Relaxed surfaces of Ta5C3N3 (P-31m)

Miller indices refer to the conventional cell with roughly a = 5.3 Å, c = 10.1 Å. A slab's termination, or an adsorbate's site, needn't be the most stable one. Unless it was free, the lattice is the bulk crystal's, which may come from another functional.

A (0001) slab (12 C, 12 N and 20 Ta atoms), relaxed in r2SCAN:
44
Lattice="5.3398 0 0 0 9.2488 0 0 0 25.2131" pbc="T T F"
Ta 5.324 0 7.845
N 3.576 0 8.629
N 0.866 1.514 8.627
N 0.866 7.734 8.627
N 3.55 3.092 8.864
N 0.909 4.624 8.877
N 3.55 6.156 8.864
Ta 1.768 3.025 9.843
Ta 4.448 4.624 9.797
Ta 1.768 6.224 9.843
Ta 1.867 0 9.987
Ta 4.412 1.563 10.024
Ta 4.412 7.686 10.024
C 3.568 0 11.333
C 0.89 1.53 11.298
C 0.922 4.624 11.327
C 0.89 7.719 11.298
C 3.542 3.082 11.351
C 3.542 6.167 11.351
Ta 5.3 0 12.613
Ta 2.647 1.533 12.635
Ta 0.023 3.092 12.578
Ta 2.71 4.624 12.601
Ta 0.023 6.157 12.578
Ta 2.647 7.716 12.635
C 1.748 0 13.886
C 4.467 1.542 13.862
C 1.779 3.094 13.915
C 4.442 4.624 13.881
C 1.779 6.154 13.915
C 4.467 7.707 13.862
Ta 3.597 3.061 15.19
Ta 0.803 4.624 15.227
Ta 3.597 6.187 15.19
Ta 3.562 0 15.416
Ta 0.901 1.6 15.371
Ta 0.901 7.649 15.371
N 1.761 0 16.336
N 4.46 1.532 16.349
N 4.46 7.717 16.349
N 1.804 3.11 16.586
N 4.433 4.624 16.584
N 1.804 6.139 16.586
Ta 2.686 4.624 17.368

A (0001) slab (6 C, 6 N and 10 Ta atoms), relaxed in r2SCAN with the first 12 atoms held:
22
Lattice="5.3398 0 0 -2.6699 4.6244 0 0 0 23.9077" pbc="T T F"
Ta 1.881 0 9.93
Ta -0.94 1.629 9.93
Ta 1.73 2.996 9.93
C 3.575 0 11.331
C 0.882 1.528 11.331
C -1.787 3.096 11.331
Ta 0 0 12.607
Ta 2.67 1.541 12.607
Ta 0 3.083 12.607
C 1.765 0 13.882
C -0.882 1.528 13.882
C 1.787 3.096 13.882
Ta 0 0 7.772
N 3.609 0 8.605
N 0.865 1.499 8.605
N -1.804 3.125 8.605
Ta 3.546 0 15.367
Ta 0.897 1.553 15.367
Ta -1.773 3.071 15.367
N 1.758 0 16.341
N -0.879 1.523 16.341
N 1.791 3.102 16.341

A (2-1-12) slab (30 C, 30 N and 50 Ta atoms), relaxed in r2SCAN with the first 35 atoms held:
110
Lattice="9.2488 0 0 0 11.6135 0 0 0 26.7548" pbc="T T F"
C 1.528 7.62 11.351
C 4.624 7.61 11.371
C 7.72 7.62 11.351
Ta 2.996 5.986 11.459
Ta 6.253 5.986 11.459
Ta 0 5.917 11.594
N 4.624 1.433 12.02
N 1.43 1.344 12.192
N 7.819 1.344 12.192
N 3.195 4.131 12.488
N 6.054 4.131 12.488
N 0 4.042 12.659
Ta 4.624 11.172 13.086
Ta 1.629 11.103 13.22
Ta 7.62 11.103 13.22
C 0 9.479 13.308
C 3.096 9.469 13.328
C 6.153 9.469 13.328
Ta 0 2.124 13.525
Ta 1.541 7.931 13.525
Ta 4.624 7.931 13.525
Ta 7.707 7.931 13.525
C 0 6.382 13.742
C 3.096 6.392 13.722
C 6.153 6.392 13.722
Ta 1.629 4.758 13.83
Ta 7.62 4.758 13.83
Ta 4.624 4.689 13.965
N 0 0.206 14.391
N 3.195 0.117 14.563
N 6.054 0.117 14.563
N 1.43 2.904 14.859
N 7.819 2.904 14.859
N 4.624 2.815 15.03
Ta 0 9.945 15.457
N 0.002 3.021 7.617
N 9.247 6.298 8.031
N 3.077 6.559 8.002
N 6.172 6.557 8.001
C 3.065 0.311 8.385
C 6.185 0.309 8.382
C 0.001 0.316 8.519
Ta 4.627 1.737 8.565
Ta 1.444 1.91 8.564
Ta 7.808 1.909 8.561
C 0.003 8.917 8.874
Ta 1.542 10.429 8.873
Ta 4.624 10.43 8.854
Ta 7.708 10.426 8.872
Ta 0.003 4.575 9.02
Ta 4.623 7.109 9.016
Ta 1.584 7.19 8.982
Ta 7.667 7.183 8.973
C 3.088 8.953 8.98
C 6.161 8.953 8.977
N 3.173 2.601 9.756
N 6.078 2.598 9.756
N -0.001 2.6 9.99
N 1.457 5.311 10.141
N 7.792 5.314 10.139
N 4.627 5.304 10.315
Ta 3.03 0.718 10.819
Ta 6.221 0.72 10.819
Ta 0 0.76 10.772
C 1.544 10.68 10.931
C 4.625 10.697 10.894
C 7.705 10.681 10.928
Ta 3.092 9.123 11.14
Ta 6.159 9.124 11.137
Ta 4.621 3.352 11.192
Ta 0.001 9.123 11.17
Ta 3.01 9.837 15.588
Ta 6.243 9.842 15.588
C 7.735 8.246 15.735
C 1.516 8.255 15.744
C 4.632 8.251 15.694
Ta 4.624 0.81 15.831
Ta 6.151 6.722 15.85
Ta 3.079 6.741 15.876
Ta 0.013 6.752 15.865
C 1.548 5.184 16.121
C 7.705 5.19 16.133
Ta 3.022 3.536 16.189
Ta 6.225 3.526 16.182
Ta 0.005 3.571 16.246
C 4.625 5.172 16.157
N 4.63 10.576 16.78
N 7.753 10.566 16.938
N 1.439 10.554 16.963
N 3.155 1.669 17.319
N 6.087 1.676 17.309
Ta 7.776 8.447 17.901
Ta 4.513 8.626 17.894
C 3.099 6.931 18.047
C 9.247 6.957 18.131
Ta 1.665 8.64 18.092
Ta 9.207 11.063 18.108
Ta 1.542 5.446 18.168
Ta 7.701 5.433 18.185
Ta 4.643 5.471 18.189
C 6.158 7.106 18.25
Ta 1.552 2.412 18.404
Ta 7.691 2.426 18.426
Ta 4.628 2.556 18.514
C 9.239 3.95 18.473
C 3.069 3.983 18.657
C 6.189 3.979 18.707
N 9.239 1.226 19.008
N 3.165 9.302 19.09
N 9.197 9.423 19.092

A (2-1-13) slab (30 C, 30 N and 50 Ta atoms), relaxed in r2SCAN with the first 44 atoms held:
110
Lattice="9.2488 0 0 4.6244 13.0582 0 0 0 25.4432" pbc="T T F"
Ta 4.624 2.435 11.011
N 4.624 0.391 11.515
N 1.43 0.273 11.667
N 7.819 0.273 11.667
Ta 2.996 4.97 11.79
Ta 6.253 4.97 11.79
Ta 9.249 4.878 11.909
C 4.624 6.583 11.998
C 7.72 6.596 11.98
C 10.777 6.596 11.98
Ta 3.083 8.145 12.066
Ta 6.166 8.145 12.066
Ta 9.249 8.145 12.066
C 4.624 9.708 12.133
C 7.72 9.694 12.151
C 10.777 9.694 12.151
Ta 9.249 11.413 12.222
Ta 6.253 11.32 12.342
Ta 12.245 11.32 12.342
N 3.195 2.959 12.464
N 6.054 2.959 12.464
N 9.249 2.841 12.617
Ta 9.249 0.797 13.12
N 4.624 11.812 13.623
N 7.819 11.693 13.776
N 10.679 11.693 13.776
Ta 1.629 3.333 13.898
Ta 7.62 3.333 13.898
Ta 4.624 3.24 14.018
C 9.249 4.945 14.107
C 3.096 4.959 14.089
C 6.153 4.959 14.089
Ta 4.624 6.507 14.174
Ta 7.707 6.507 14.174
Ta 10.79 6.507 14.174
C 9.249 8.07 14.242
C 3.096 8.056 14.26
C 6.153 8.056 14.26
Ta 4.624 9.775 14.331
Ta 7.62 9.682 14.45
Ta 10.878 9.682 14.45
N 1.43 1.322 14.573
N 7.819 1.322 14.573
N 4.624 1.203 14.725
N 9.251 2.755 7.444
C 4.623 9.838 7.672
C 7.723 9.809 7.67
C 10.776 9.811 7.671
C 7.686 12.967 7.721
C 10.812 12.968 7.719
Ta 3.07 8.325 7.832
Ta 6.175 8.327 7.835
Ta 9.255 8.349 7.853
Ta 6.169 11.425 7.939
Ta 9.248 11.415 7.924
Ta 12.329 11.425 7.941
C 4.626 12.967 7.854
Ta 4.625 1.272 8.131
Ta 1.446 1.472 8.174
Ta 7.806 1.473 8.174
N 3.117 6.408 8.232
N 6.139 6.411 8.233
N 9.255 6.028 8.402
Ta 9.252 4.07 9.082
N 3.174 1.934 9.484
N 6.073 1.935 9.485
N 9.249 1.951 9.703
Ta 7.63 6.573 9.682
Ta 10.869 6.577 9.683
Ta 4.621 6.446 9.757
C 9.252 8.224 9.886
C 3.094 8.287 9.911
C 6.156 8.284 9.914
Ta 4.627 9.827 10.038
Ta 7.715 9.814 10.022
Ta 10.785 9.824 10.025
C 6.163 11.35 10
C 9.248 11.368 9.974
C 12.338 11.353 10.002
Ta 4.625 13.038 10.147
Ta 7.637 12.981 10.197
Ta 10.863 12.983 10.197
N 7.789 4.529 10.329
N 10.71 4.529 10.332
N 4.624 4.468 10.452
Ta 9.246 12.239 15.507
N 9.261 10.138 15.732
N 6.085 10.197 15.845
N 12.386 10.234 15.795
Ta 3.03 1.62 15.928
Ta 6.216 1.618 15.923
Ta 9.246 1.521 16.115
Ta 3.071 4.758 16.207
Ta 6.181 4.772 16.188
Ta 9.26 4.761 16.186
C 7.746 3.247 16.339
C 7.701 6.313 16.324
C 1.521 3.236 16.371
C 4.617 3.277 16.388
C 4.611 6.373 16.428
C 10.812 6.488 16.549
Ta 3.215 7.912 16.487
Ta 9.117 7.995 16.48
N 7.831 12.967 16.641
N 10.665 12.969 16.642
Ta 6.211 8.148 16.703
Ta 4.586 10.874 16.897
N 4.605 12.897 17.002
N 4.559 8.943 17.706
N 7.756 8.481 17.76
